Relaxed structures from a DFT study of these cases, among others:
- tricarbonyl(trimethylenemethane)ruthenium adsorbed on a full inhibitor layer of thiophene (bound by thiophene → C4H4S*; 2.5 per nm²) on bare Ru(0001)
- the reaction Ru(tmm)(CO)3 → Ru(tmm)(CO)2* + CO* (Ru(tmm)(CO)3 = tricarbonyl(trimethylenemethane)ruthenium) at a full inhibitor layer of thiophene (bound by thiophene → C4H4S*; 2.5 per nm²) on bare Ru(0001)
- the reaction [C4H4S]* + Ru(tmm)(CO)3 → [C4H4S]Ru(tmm)(CO)2* + CO (Ru(tmm)(CO)3 = tricarbonyl(trimethylenemethane)ruthenium) at a full inhibitor layer of thiophene (bound by thiophene → C4H4S*; 2.5 per nm²) on bare Ru(0001)
- the reaction Ru(tmm)(CO)3 → C7H5O3Ru* + H* (by C-H scission; Ru(tmm)(CO)3 = tricarbonyl(trimethylenemethane)ruthenium) at a full inhibitor layer of thiophene (bound by thiophene → C4H4S*; 2.5 per nm²) on bare Ru(0001)
- tricarbonyl(trimethylenemethane)ruthenium adsorbed on a full inhibitor layer of thiophene (bound by thiophene → C4H4S*; 2.5 per nm²), less one molecule per cell, on bare Ru(0001)
- the reaction Ru(tmm)(CO)3 → C7H5O3Ru* + H* (by C-H scission; Ru(tmm)(CO)3 = tricarbonyl(trimethylenemethane)ruthenium) at a full inhibitor layer of thiophene (bound by thiophene → C4H4S*; 2.5 per nm²), less one molecule per cell, on bare Ru(0001)
- the reaction Ru(tmm)(CO)3 → Ru(tmm)(CO)3* (between the inhibitors; Ru(tmm)(CO)3 = tricarbonyl(trimethylenemethane)ruthenium) at a full inhibitor layer of thiophene (bound by thiophene → C4H4S*; 2.5 per nm²), less one molecule per cell, on bare Ru(0001)
- the reaction [C4H4S]* + Ru(tmm)(CO)3 → [C4H4S]Ru(tmm)(CO)2* + CO (Ru(tmm)(CO)3 = tricarbonyl(trimethylenemethane)ruthenium) at a full inhibitor layer of thiophene (bound by thiophene → C4H4S*; 2.5 per nm²), less one molecule per cell, on bare Ru(0001)

They can include metastable forms and reference structures, such as a clean host or a free molecule. Learned potentials proposed many of the starting structures, and made any amorphous part.

A slab (C23H22O3Ru101S4), relaxed in r2SCAN+rVV10 with the first 50 atoms held:
153
Lattice="13.485 0 0 -6.7425 11.6784 0 0 0 27.5" pbc="T T F"
Ru 0 1.557 6
Ru 2.697 1.557 6
Ru 5.394 1.557 6
Ru 8.091 1.557 6
Ru 10.788 1.557 6
Ru -1.349 3.893 6
Ru 1.348 3.893 6
Ru 4.045 3.893 6
Ru 6.742 3.893 6
Ru 9.439 3.893 6
Ru -2.697 6.229 6
Ru 0 6.229 6
Ru 2.697 6.229 6
Ru 5.394 6.229 6
Ru 8.091 6.229 6
Ru -4.046 8.564 6
Ru -1.349 8.564 6
Ru 1.348 8.564 6
Ru 4.045 8.564 6
Ru 6.742 8.564 6
Ru -5.394 10.9 6
Ru -2.697 10.9 6
Ru 0 10.9 6
Ru 2.697 10.9 6
Ru 5.394 10.9 6
Ru 1.348 0.779 8.126
Ru 4.045 0.779 8.126
Ru 6.742 0.779 8.126
Ru 9.439 0.779 8.126
Ru 12.136 0.779 8.126
Ru 0 3.114 8.126
Ru 2.697 3.114 8.126
Ru 5.394 3.114 8.126
Ru 8.091 3.114 8.126
Ru 10.788 3.114 8.126
Ru -1.349 5.45 8.126
Ru 1.348 5.45 8.126
Ru 4.045 5.45 8.126
Ru 6.742 5.45 8.126
Ru 9.439 5.45 8.126
Ru -2.697 7.786 8.126
Ru 0 7.786 8.126
Ru 2.697 7.786 8.126
Ru 5.394 7.786 8.126
Ru 8.091 7.786 8.126
Ru -4.046 10.121 8.126
Ru -1.349 10.121 8.126
Ru 1.348 10.121 8.126
Ru 4.045 10.121 8.126
Ru 6.742 10.121 8.126
Ru 5.393 1.538 10.241
Ru 2.699 1.568 10.206
Ru 8.099 1.552 10.246
Ru -1.347 3.904 10.218
Ru 4.034 3.88 10.243
Ru 6.747 3.886 10.242
Ru -0.009 6.216 10.245
Ru 2.701 6.224 10.243
Ru 5.4 6.227 10.216
Ru 8.083 6.25 10.215
Ru -1.355 8.565 10.241
Ru 1.359 8.566 10.225
Ru 4.037 8.572 10.237
Ru -2.697 10.895 10.242
Ru -0.005 10.902 10.22
Ru 5.379 10.893 10.207
Ru 0.001 1.57 10.268
Ru 10.784 1.558 10.262
Ru 1.354 3.869 10.285
Ru 9.433 3.901 10.259
Ru -2.692 6.218 10.275
Ru -4.066 8.546 10.257
Ru 6.75 8.568 10.259
Ru -5.399 10.905 10.262
Ru 2.715 10.903 10.258
Ru 4.106 0.713 12.344
Ru 1.36 0.781 12.31
Ru 6.768 0.758 12.274
Ru 12.135 0.804 12.335
Ru 5.483 3.076 12.325
Ru 8.11 3.083 12.272
Ru 10.764 3.136 12.298
Ru 1.389 5.45 12.338
Ru 4.069 5.438 12.299
Ru 6.724 5.427 12.273
Ru -2.683 7.8 12.328
Ru 0.016 7.803 12.289
Ru 2.702 7.757 12.264
Ru -4.049 10.098 12.318
Ru -1.316 10.118 12.269
Ru 1.337 10.099 12.292
Ru 6.723 10.149 12.293
Ru 0.004 3.08 12.39
Ru 9.426 5.429 12.39
Ru 5.356 7.759 12.398
Ru 9.395 0.828 12.472
Ru 2.753 3.155 12.515
Ru -1.314 5.525 12.486
Ru 8.057 7.864 12.501
Ru 3.974 10.077 12.468
C -1.373 3.944 13.745
C 7.979 6.242 13.72
C 2.757 1.542 13.752
C 5.28 10.951 13.753
H 1.772 1.06 14.144
H 11.098 3.527 14.126
H 6.966 5.759 14.079
C 5.066 7.632 14.236
H 6.201 10.418 14.179
S 3.871 4.282 14.3
S -0.302 6.731 14.284
S 2.487 9.987 14.296
C -3.085 7.971 14.442
S -4.515 9.04 14.351
C 9.128 0.074 14.504
C 11.657 0.455 14.462
C 3.899 1.078 14.478
C 5.122 1.825 14.528
C 5.287 3.238 14.452
C 1.1 5.681 14.506
C 10.278 0.896 14.58
C -0.28 3.53 14.563
C 9.04 5.816 14.566
C -3.281 6.584 14.726
C 0.884 4.306 14.761
H 5.979 1.278 14.919
H 8.23 0.399 15.02
H 6.14 3.668 14.966
H 1.946 6.143 15.01
H -2.258 8.433 14.975
H 3.83 0.178 15.082
H 10.136 1.849 15.081
H 12.352 0.884 15.177
H -0.366 2.641 15.18
H 8.934 4.922 15.176
H 1.681 3.796 15.287
H -2.473 6.098 15.258
O 4.891 7.541 15.376
H 0.641 0.234 15.636
H 5.814 9.995 16.105
C 1.126 0.032 16.583
Ru -4.861 9.607 16.71
H 1.81 0.793 16.941
C -3.031 10.004 16.917
C 6.388 9.828 17.006
O -1.937 10.302 17.123
C 8.72 7.812 17.288
C 7.202 10.871 17.531
O 8.747 6.749 17.73
H 5.977 9.093 17.686
C -5.457 10.476 18.637
H -4.739 11.184 19.032
H 7.64 9.754 19.345

A slab (C22H22O2Ru101S4), relaxed in r2SCAN+rVV10 with the first 50 atoms held:
151
Lattice="13.485 0 0 -6.7425 11.6784 0 0 0 27.5" pbc="T T F"
Ru 0 1.557 6
Ru 2.697 1.557 6
Ru 5.394 1.557 6
Ru 8.091 1.557 6
Ru 10.788 1.557 6
Ru -1.349 3.893 6
Ru 1.348 3.893 6
Ru 4.045 3.893 6
Ru 6.742 3.893 6
Ru 9.439 3.893 6
Ru -2.697 6.229 6
Ru 0 6.229 6
Ru 2.697 6.229 6
Ru 5.394 6.229 6
Ru 8.091 6.229 6
Ru -4.046 8.564 6
Ru -1.349 8.564 6
Ru 1.348 8.564 6
Ru 4.045 8.564 6
Ru 6.742 8.564 6
Ru -5.394 10.9 6
Ru -2.697 10.9 6
Ru 0 10.9 6
Ru 2.697 10.9 6
Ru 5.394 10.9 6
Ru 1.348 0.779 8.126
Ru 4.045 0.779 8.126
Ru 6.742 0.779 8.126
Ru 9.439 0.779 8.126
Ru 12.136 0.779 8.126
Ru 0 3.114 8.126
Ru 2.697 3.114 8.126
Ru 5.394 3.114 8.126
Ru 8.091 3.114 8.126
Ru 10.788 3.114 8.126
Ru -1.349 5.45 8.126
Ru 1.348 5.45 8.126
Ru 4.045 5.45 8.126
Ru 6.742 5.45 8.126
Ru 9.439 5.45 8.126
Ru -2.697 7.786 8.126
Ru 0 7.786 8.126
Ru 2.697 7.786 8.126
Ru 5.394 7.786 8.126
Ru 8.091 7.786 8.126
Ru -4.046 10.121 8.126
Ru -1.349 10.121 8.126
Ru 1.348 10.121 8.126
Ru 4.045 10.121 8.126
Ru 6.742 10.121 8.126
Ru 5.393 1.539 10.242
Ru 2.7 1.569 10.208
Ru 8.1 1.553 10.245
Ru -1.349 3.904 10.216
Ru 4.033 3.879 10.237
Ru 6.744 3.889 10.244
Ru -0.01 6.216 10.246
Ru 5.396 6.236 10.224
Ru 8.088 6.248 10.219
Ru -4.065 8.551 10.248
Ru -1.353 8.568 10.237
Ru 1.361 8.57 10.221
Ru 4.05 8.569 10.246
Ru -2.697 10.897 10.244
Ru -0.003 10.901 10.223
Ru 5.378 10.901 10.208
Ru 0 1.569 10.268
Ru 10.784 1.555 10.264
Ru 1.357 3.872 10.286
Ru 9.431 3.905 10.263
Ru -2.696 6.218 10.276
Ru 2.696 6.216 10.251
Ru 6.745 8.561 10.264
Ru -5.397 10.904 10.263
Ru 2.711 10.899 10.255
Ru 1.363 0.786 12.312
Ru 6.767 0.758 12.274
Ru 12.133 0.803 12.337
Ru 5.479 3.079 12.322
Ru 8.109 3.081 12.273
Ru 10.762 3.135 12.299
Ru 1.387 5.447 12.339
Ru 6.712 5.432 12.281
Ru 4.078 5.482 12.318
Ru -2.685 7.8 12.317
Ru 0.011 7.806 12.291
Ru 2.734 7.756 12.267
Ru 5.352 7.766 12.281
Ru -4.046 10.095 12.322
Ru -1.313 10.119 12.27
Ru 1.343 10.093 12.295
Ru 6.727 10.149 12.299
Ru 4.108 0.714 12.352
Ru 0.003 3.08 12.387
Ru 9.418 5.434 12.404
Ru 9.395 0.823 12.475
Ru 2.752 3.159 12.517
Ru -1.318 5.525 12.484
Ru 8.036 7.87 12.503
Ru 3.995 10.047 12.48
C -1.375 3.943 13.742
C 7.931 6.256 13.725
C 2.757 1.549 13.756
C 5.297 10.938 13.754
H 1.767 1.073 14.145
H 11.096 3.526 14.125
H 6.895 5.805 14.079
H 6.239 10.428 14.171
S 3.881 4.292 14.297
S -0.311 6.73 14.284
S -4.498 9.01 14.347
S 2.501 9.974 14.296
C 5.293 3.238 14.449
C -3.082 7.925 14.421
C 9.141 0.062 14.504
C 11.671 0.442 14.463
C 3.895 1.083 14.488
C 5.119 1.827 14.538
C 1.094 5.683 14.5
C 10.292 0.882 14.583
C -0.281 3.529 14.558
C 8.985 5.807 14.571
C -3.31 6.536 14.705
C 0.885 4.305 14.75
H 5.974 1.278 14.93
H 8.243 0.385 15.023
H 6.152 3.664 14.957
H 1.94 6.146 15
H -2.256 8.37 14.97
H 3.825 0.182 15.09
H 10.151 1.835 15.084
H 12.366 0.878 15.173
H -0.364 2.639 15.174
H 8.862 4.912 15.175
H -2.511 6.031 15.234
H 1.685 3.796 15.272
H 0.599 0.093 15.582
H 5.814 9.77 16.002
C -5.701 11.587 16.553
Ru -4.873 9.517 16.707
H 1.683 0.691 16.941
C 6.364 9.638 16.924
C -3.061 9.979 16.934
O -1.974 10.308 17.134
C 8.775 7.731 17.296
C 7.112 10.721 17.474
H 5.962 8.898 17.605
O 8.838 6.677 17.754
C -5.573 10.362 18.612
H -4.901 11.101 19.031
H 7.526 9.627 19.308

A slab (C19H18O3Ru101S3), relaxed in r2SCAN+rVV10 with the first 50 atoms held:
144
Lattice="13.485 0 0 -6.7425 11.6784 0 0 0 27.5" pbc="T T F"
Ru 0 1.557 6
Ru 2.697 1.557 6
Ru 5.394 1.557 6
Ru 8.091 1.557 6
Ru 10.788 1.557 6
Ru -1.349 3.893 6
Ru 1.348 3.893 6
Ru 4.045 3.893 6
Ru 6.742 3.893 6
Ru 9.439 3.893 6
Ru -2.697 6.229 6
Ru 0 6.229 6
Ru 2.697 6.229 6
Ru 5.394 6.229 6
Ru 8.091 6.229 6
Ru -4.046 8.564 6
Ru -1.349 8.564 6
Ru 1.348 8.564 6
Ru 4.045 8.564 6
Ru 6.742 8.564 6
Ru -5.394 10.9 6
Ru -2.697 10.9 6
Ru 0 10.9 6
Ru 2.697 10.9 6
Ru 5.394 10.9 6
Ru 1.348 0.779 8.126
Ru 4.045 0.779 8.126
Ru 6.742 0.779 8.126
Ru 9.439 0.779 8.126
Ru 12.136 0.779 8.126
Ru 0 3.114 8.126
Ru 2.697 3.114 8.126
Ru 5.394 3.114 8.126
Ru 8.091 3.114 8.126
Ru 10.788 3.114 8.126
Ru -1.349 5.45 8.126
Ru 1.348 5.45 8.126
Ru 4.045 5.45 8.126
Ru 6.742 5.45 8.126
Ru 9.439 5.45 8.126
Ru -2.697 7.786 8.126
Ru 0 7.786 8.126
Ru 2.697 7.786 8.126
Ru 5.394 7.786 8.126
Ru 8.091 7.786 8.126
Ru -4.046 10.121 8.126
Ru -1.349 10.121 8.126
Ru 1.348 10.121 8.126
Ru 4.045 10.121 8.126
Ru 6.742 10.121 8.126
Ru 0.001 1.566 10.243
Ru 2.704 1.576 10.204
Ru 10.795 1.554 10.248
Ru -1.348 3.895 10.249
Ru 9.441 3.883 10.243
Ru -2.693 6.229 10.239
Ru 2.702 6.226 10.244
Ru 5.403 6.229 10.248
Ru 8.091 6.243 10.209
Ru -1.352 8.564 10.249
Ru -2.688 10.9 10.23
Ru -0.003 10.903 10.234
Ru 5.381 10.893 10.209
Ru 8.095 1.549 10.253
Ru 5.393 1.562 10.253
Ru 1.355 3.885 10.257
Ru 4.036 3.882 10.256
Ru 6.735 3.9 10.275
Ru -0.002 6.233 10.253
Ru -4.051 8.543 10.257
Ru 1.353 8.562 10.252
Ru 4.048 8.575 10.253
Ru 6.749 8.557 10.273
Ru -5.399 10.901 10.261
Ru 2.714 10.893 10.256
Ru 4.1 0.73 12.333
Ru 1.36 0.788 12.307
Ru 6.752 0.772 12.281
Ru 12.155 0.842 12.331
Ru -0.032 3.144 12.29
Ru 8.103 3.086 12.278
Ru 10.803 3.139 12.289
Ru -1.305 5.427 12.291
Ru 9.489 5.406 12.323
Ru 1.316 5.477 12.293
Ru 4.037 5.473 12.321
Ru 6.755 5.459 12.32
Ru 0.015 7.774 12.287
Ru 2.697 7.755 12.285
Ru 5.358 7.758 12.304
Ru -4.044 10.1 12.292
Ru -1.309 10.123 12.277
Ru 1.328 10.095 12.325
Ru 6.736 10.144 12.304
Ru 9.411 0.845 12.437
Ru 5.474 3.1 12.43
Ru -2.617 7.784 12.42
Ru 2.671 3.184 12.498
Ru 8.088 7.86 12.502
Ru 4.005 10.07 12.501
C 2.735 1.564 13.737
C 8.185 6.246 13.748
C 5.336 10.967 13.767
H 1.779 1.03 14.149
H 7.245 5.735 14.184
H 6.267 10.442 14.189
S 3.49 4.423 14.317
S -4.558 9.104 14.327
S 2.51 10.136 14.309
C 9.386 5.894 14.446
C 9.232 0.232 14.496
C 11.777 0.502 14.46
C 10.421 1.009 14.548
C 3.913 1.197 14.458
C 5.013 3.511 14.501
C -2.967 6.799 14.533
C -3.02 8.218 14.491
C 5.043 2.093 14.563
H 5.996 8.134 14.758
H 8.355 0.604 15.019
H 5.936 1.66 15.009
H 10.325 1.997 14.994
H 5.791 4.056 15.028
H -2.063 6.37 14.962
H -2.235 8.775 14.995
H 3.907 0.323 15.105
H 12.515 0.952 15.12
H 9.398 5.032 15.11
H 4.195 7.873 15.11
C 5.221 7.811 15.453
H 7.687 7.273 16.324
C 5.559 6.865 16.471
O -6.148 11.022 16.791
C 6.886 6.979 16.992
H 3.501 6.669 17.118
C 6.661 10.135 17.054
C 4.534 6.648 17.443
Ru 5.509 8.677 17.505
C 3.921 9.745 17.598
O 2.977 10.387 17.673
H 7.166 6.372 17.845
H 4.753 6.034 18.308
C 5.87 8.686 19.381
O 6.093 8.653 20.502

A slab (C19H18O3Ru101S3), relaxed in r2SCAN+rVV10 with the first 50 atoms held:
144
Lattice="13.485 0 0 -6.7425 11.6784 0 0 0 27.5" pbc="T T F"
Ru 0 1.557 6
Ru 2.697 1.557 6
Ru 5.394 1.557 6
Ru 8.091 1.557 6
Ru 10.788 1.557 6
Ru -1.349 3.893 6
Ru 1.348 3.893 6
Ru 4.045 3.893 6
Ru 6.742 3.893 6
Ru 9.439 3.893 6
Ru -2.697 6.229 6
Ru 0 6.229 6
Ru 2.697 6.229 6
Ru 5.394 6.229 6
Ru 8.091 6.229 6
Ru -4.046 8.564 6
Ru -1.349 8.564 6
Ru 1.348 8.564 6
Ru 4.045 8.564 6
Ru 6.742 8.564 6
Ru -5.394 10.9 6
Ru -2.697 10.9 6
Ru 0 10.9 6
Ru 2.697 10.9 6
Ru 5.394 10.9 6
Ru 1.348 0.779 8.126
Ru 4.045 0.779 8.126
Ru 6.742 0.779 8.126
Ru 9.439 0.779 8.126
Ru 12.136 0.779 8.126
Ru 0 3.114 8.126
Ru 2.697 3.114 8.126
Ru 5.394 3.114 8.126
Ru 8.091 3.114 8.126
Ru 10.788 3.114 8.126
Ru -1.349 5.45 8.126
Ru 1.348 5.45 8.126
Ru 4.045 5.45 8.126
Ru 6.742 5.45 8.126
Ru 9.439 5.45 8.126
Ru -2.697 7.786 8.126
Ru 0 7.786 8.126
Ru 2.697 7.786 8.126
Ru 5.394 7.786 8.126
Ru 8.091 7.786 8.126
Ru -4.046 10.121 8.126
Ru -1.349 10.121 8.126
Ru 1.348 10.121 8.126
Ru 4.045 10.121 8.126
Ru 6.742 10.121 8.126
Ru 0.001 1.567 10.243
Ru 2.703 1.575 10.204
Ru 10.794 1.553 10.247
Ru -1.348 3.895 10.249
Ru 9.441 3.883 10.242
Ru -2.693 6.229 10.238
Ru 2.701 6.226 10.244
Ru 5.403 6.229 10.248
Ru 8.091 6.243 10.209
Ru -1.352 8.564 10.249
Ru -2.688 10.9 10.23
Ru -0.003 10.903 10.234
Ru 5.381 10.893 10.209
Ru 8.094 1.549 10.253
Ru 5.393 1.562 10.253
Ru 1.355 3.885 10.257
Ru 4.036 3.882 10.256
Ru 6.736 3.9 10.274
Ru -0.002 6.232 10.253
Ru -4.051 8.543 10.258
Ru 1.353 8.562 10.253
Ru 4.048 8.576 10.253
Ru 6.749 8.557 10.274
Ru -5.399 10.901 10.261
Ru 2.714 10.893 10.256
Ru 4.099 0.73 12.331
Ru 1.36 0.788 12.307
Ru 6.751 0.773 12.282
Ru 12.155 0.842 12.329
Ru -0.032 3.144 12.29
Ru 8.103 3.086 12.278
Ru 10.802 3.138 12.288
Ru -1.305 5.427 12.291
Ru 9.49 5.405 12.321
Ru 1.315 5.477 12.294
Ru 4.036 5.473 12.32
Ru 6.756 5.459 12.32
Ru 0.015 7.774 12.287
Ru 2.696 7.755 12.285
Ru 5.357 7.757 12.305
Ru -4.044 10.1 12.292
Ru -1.309 10.123 12.277
Ru 1.327 10.095 12.325
Ru 6.735 10.145 12.304
Ru 9.41 0.845 12.438
Ru 5.474 3.1 12.432
Ru -2.618 7.784 12.421
Ru 2.671 3.183 12.497
Ru 8.088 7.861 12.503
Ru 4.005 10.071 12.501
C 2.737 1.565 13.736
C 8.188 6.246 13.747
C 5.335 10.969 13.766
H 1.781 1.032 14.15
H 7.248 5.735 14.183
H 6.266 10.446 14.19
S 3.486 4.424 14.315
S -4.561 9.108 14.328
S 2.51 10.134 14.31
C 9.39 5.896 14.444
C 9.23 0.231 14.495
C 11.775 0.506 14.457
C 10.418 1.009 14.548
C 3.917 1.198 14.456
C 5.012 3.515 14.5
C -2.967 6.804 14.535
C -3.022 8.223 14.491
C 5.045 2.098 14.564
H 5.936 8.142 14.75
H 8.351 0.603 15.014
H 5.938 1.667 15.011
H 10.32 1.997 14.994
H 5.789 4.063 15.025
H -2.062 6.378 14.963
H -2.236 8.781 14.992
H 3.914 0.321 15.099
H 12.513 0.958 15.115
H 9.404 5.032 15.106
H 4.152 7.784 15.104
C 5.182 7.76 15.44
H 7.677 7.308 16.282
C 5.571 6.796 16.423
O -6.292 10.985 16.849
C 6.895 6.955 16.943
H 3.528 6.481 17.075
C 6.541 10.077 17.1
C 4.564 6.498 17.393
Ru 5.445 8.566 17.517
C 3.805 9.547 17.649
O 2.823 10.128 17.74
H 7.207 6.333 17.773
H 4.818 5.866 18.235
C 5.82 8.537 19.391
O 6.05 8.471 20.509

A slab (C19H18O3Ru101S3), relaxed in r2SCAN+rVV10 with the first 50 atoms held:
144
Lattice="13.485 0 0 -6.7425 11.6784 0 0 0 27.5" pbc="T T F"
Ru 0 1.557 6
Ru 2.697 1.557 6
Ru 5.394 1.557 6
Ru 8.091 1.557 6
Ru 10.788 1.557 6
Ru -1.349 3.893 6
Ru 1.348 3.893 6
Ru 4.045 3.893 6
Ru 6.742 3.893 6
Ru 9.439 3.893 6
Ru -2.697 6.229 6
Ru 0 6.229 6
Ru 2.697 6.229 6
Ru 5.394 6.229 6
Ru 8.091 6.229 6
Ru -4.046 8.564 6
Ru -1.349 8.564 6
Ru 1.348 8.564 6
Ru 4.045 8.564 6
Ru 6.742 8.564 6
Ru -5.394 10.9 6
Ru -2.697 10.9 6
Ru 0 10.9 6
Ru 2.697 10.9 6
Ru 5.394 10.9 6
Ru 1.348 0.779 8.126
Ru 4.045 0.779 8.126
Ru 6.742 0.779 8.126
Ru 9.439 0.779 8.126
Ru 12.136 0.779 8.126
Ru 0 3.114 8.126
Ru 2.697 3.114 8.126
Ru 5.394 3.114 8.126
Ru 8.091 3.114 8.126
Ru 10.788 3.114 8.126
Ru -1.349 5.45 8.126
Ru 1.348 5.45 8.126
Ru 4.045 5.45 8.126
Ru 6.742 5.45 8.126
Ru 9.439 5.45 8.126
Ru -2.697 7.786 8.126
Ru 0 7.786 8.126
Ru 2.697 7.786 8.126
Ru 5.394 7.786 8.126
Ru 8.091 7.786 8.126
Ru -4.046 10.121 8.126
Ru -1.349 10.121 8.126
Ru 1.348 10.121 8.126
Ru 4.045 10.121 8.126
Ru 6.742 10.121 8.126
Ru 2.708 1.569 10.195
Ru 5.403 1.562 10.247
Ru 8.096 1.553 10.248
Ru 10.802 1.562 10.24
Ru -1.348 3.903 10.241
Ru 1.353 3.881 10.238
Ru 4.045 3.879 10.244
Ru 5.4 6.222 10.231
Ru 8.099 6.237 10.213
Ru 1.346 8.566 10.248
Ru 4.033 8.578 10.248
Ru -5.397 10.903 10.241
Ru -2.679 10.889 10.218
Ru -0.008 10.905 10.231
Ru 2.704 10.891 10.245
Ru 5.37 10.897 10.208
Ru 0.002 1.567 10.257
Ru 6.74 3.885 10.267
Ru 9.44 3.901 10.257
Ru -2.69 6.235 10.275
Ru -0.003 6.232 10.252
Ru 2.691 6.224 10.265
Ru -4.045 8.537 10.258
Ru -1.359 8.56 10.27
Ru 6.748 8.562 10.254
Ru 4.118 0.711 12.308
Ru 1.37 0.777 12.279
Ru 6.764 0.772 12.277
Ru 12.149 0.815 12.325
Ru 0.01 3.108 12.328
Ru 8.106 3.092 12.281
Ru 10.768 3.14 12.278
Ru 4.06 5.409 12.306
Ru 6.751 5.443 12.299
Ru 1.34 5.465 12.324
Ru 0.002 7.788 12.3
Ru 5.39 7.77 12.282
Ru -4.072 10.115 12.261
Ru -1.313 10.119 12.279
Ru 1.317 10.113 12.318
Ru 6.723 10.15 12.267
Ru 9.423 0.86 12.409
Ru -1.288 5.419 12.355
Ru 9.469 5.432 12.367
Ru 2.687 7.738 12.418
Ru 8.061 7.889 12.433
Ru 2.708 3.12 12.463
Ru 5.493 3.088 12.456
Ru -2.654 7.812 12.484
Ru 3.962 10.108 12.464
C 2.81 1.511 13.726
C 8.086 6.316 13.716
C 5.291 10.921 13.75
C 3.87 7.467 14.016
H 1.883 0.945 14.13
H 7.13 5.815 14.141
S 3.509 4.3 14.247
H 6.15 10.318 14.187
S -4.85 9.28 14.263
S 2.491 10.239 14.312
C 4.001 1.169 14.441
O 4.976 7.772 14.443
C 9.231 0.323 14.479
C 11.773 0.441 14.466
C 10.456 1.039 14.533
H -1.043 2.688 14.532
C -0.01 3.027 14.511
C 5.077 3.501 14.525
C -1.035 5.23 14.495
C 9.241 6.091 14.514
C -3.29 8.479 14.504
C 5.127 2.08 14.554
H -2.002 4.772 14.728
C -3.217 7.087 14.684
Ru 2.301 6.379 14.838
C 0.05 4.383 14.925
H -0.928 6.219 14.909
H 8.367 0.735 14.993
H 6.017 1.653 15.011
H 10.407 2.032 14.977
H 0.673 2.34 14.998
H -2.546 9.082 15.018
H 4.012 0.296 15.091
H 5.809 4.079 15.078
C 0.973 7.637 15.134
H 12.52 0.811 15.162
H 9.257 5.257 15.214
H -2.39 6.779 15.297
O 0.125 8.328 15.516
C 1.011 4.882 15.864
H 1.648 4.118 16.304
C 3.082 6.697 16.534
H 0.53 5.494 16.627
O 3.527 6.942 17.562

A slab (C19H18O3Ru101S3), relaxed in r2SCAN+rVV10 with the first 50 atoms held:
144
Lattice="13.485 0 0 -6.7425 11.6784 0 0 0 27.5" pbc="T T F"
Ru 0 1.557 6
Ru 2.697 1.557 6
Ru 5.394 1.557 6
Ru 8.091 1.557 6
Ru 10.788 1.557 6
Ru -1.349 3.893 6
Ru 1.348 3.893 6
Ru 4.045 3.893 6
Ru 6.742 3.893 6
Ru 9.439 3.893 6
Ru -2.697 6.229 6
Ru 0 6.229 6
Ru 2.697 6.229 6
Ru 5.394 6.229 6
Ru 8.091 6.229 6
Ru -4.046 8.564 6
Ru -1.349 8.564 6
Ru 1.348 8.564 6
Ru 4.045 8.564 6
Ru 6.742 8.564 6
Ru -5.394 10.9 6
Ru -2.697 10.9 6
Ru 0 10.9 6
Ru 2.697 10.9 6
Ru 5.394 10.9 6
Ru 1.348 0.779 8.126
Ru 4.045 0.779 8.126
Ru 6.742 0.779 8.126
Ru 9.439 0.779 8.126
Ru 12.136 0.779 8.126
Ru 0 3.114 8.126
Ru 2.697 3.114 8.126
Ru 5.394 3.114 8.126
Ru 8.091 3.114 8.126
Ru 10.788 3.114 8.126
Ru -1.349 5.45 8.126
Ru 1.348 5.45 8.126
Ru 4.045 5.45 8.126
Ru 6.742 5.45 8.126
Ru 9.439 5.45 8.126
Ru -2.697 7.786 8.126
Ru 0 7.786 8.126
Ru 2.697 7.786 8.126
Ru 5.394 7.786 8.126
Ru 8.091 7.786 8.126
Ru -4.046 10.121 8.126
Ru -1.349 10.121 8.126
Ru 1.348 10.121 8.126
Ru 4.045 10.121 8.126
Ru 6.742 10.121 8.126
Ru 2.693 1.576 10.201
Ru 5.398 1.566 10.242
Ru 8.082 1.566 10.232
Ru 10.796 1.558 10.245
Ru -1.335 3.883 10.198
Ru -0.004 6.227 10.246
Ru 2.698 6.21 10.23
Ru 5.401 6.236 10.237
Ru 8.102 6.241 10.217
Ru -4.045 8.556 10.244
Ru 1.345 8.574 10.248
Ru 4.033 8.57 10.211
Ru 6.722 8.569 10.242
Ru -5.4 10.91 10.24
Ru -2.677 10.892 10.214
Ru 0.003 10.908 10.25
Ru 2.699 10.888 10.25
Ru 5.383 10.9 10.242
Ru 0.001 1.573 10.271
Ru 1.357 3.887 10.266
Ru 4.041 3.87 10.263
Ru 6.747 3.902 10.29
Ru 9.449 3.901 10.258
Ru -2.701 6.236 10.258
Ru -1.346 8.561 10.268
Ru 4.105 0.73 12.318
Ru 1.414 0.779 12.307
Ru 6.746 0.781 12.269
Ru 9.439 0.764 12.339
Ru 8.126 3.094 12.324
Ru -1.331 5.422 12.339
Ru 1.353 5.442 12.286
Ru 4.042 5.45 12.297
Ru 6.752 5.48 12.301
Ru -0.006 7.756 12.307
Ru 2.714 7.791 12.269
Ru 5.377 7.801 12.275
Ru -4.082 10.143 12.252
Ru -1.338 10.129 12.275
Ru 6.719 10.106 12.262
Ru 12.094 0.745 12.352
Ru 0.002 3.094 12.425
Ru 5.476 3.139 12.426
Ru 10.787 3.122 12.375
Ru 9.451 5.479 12.353
Ru -2.667 7.836 12.45
Ru 8.036 7.903 12.443
Ru 1.292 10.115 12.418
Ru 4.062 10.09 12.55
Ru 2.742 3.152 12.559
C -0.016 1.554 13.706
C 8.123 6.376 13.759
C 3.019 1.583 13.883
C 3.841 11.584 13.929
C 10.065 3.454 14.173
C -0.54 5.651 14.153
H 7.221 5.839 14.209
S 3.529 4.449 14.336
S 3.247 8.728 14.313
S -4.875 9.323 14.258
H 11.432 0.389 14.442
H 2.192 1.083 14.407
C 4.297 1.285 14.443
C -3.255 8.593 14.437
C 9.31 0.201 14.489
C 5.355 2.278 14.508
C 5.136 3.682 14.483
C 9.314 6.212 14.504
C 1.646 9.507 14.468
C 1.486 10.915 14.532
Ru -1.443 3.926 14.631
O 0.107 6.564 14.634
C -3.113 7.195 14.578
O 8.97 3.27 14.668
O 0.178 1.033 14.784
H 6.303 1.962 14.94
H 0.9 8.861 14.92
H -2.534 9.236 14.934
H 5.873 4.314 14.967
H 0.554 11.269 14.968
H 4.386 0.437 15.122
H 9.208 1.059 15.149
H -2.231 6.872 15.106
H 9.362 5.417 15.234
H 0.769 2.898 16.026
H 12.177 1.58 16.242
C 0.182 3.797 16.156
C 11.636 2.511 16.332
H 0.724 4.728 16.276
H 10.584 2.457 16.589
C -1.916 4.884 16.605
C -1.138 3.695 16.682
H -1.42 5.837 16.748
H 10.523 4.837 16.884
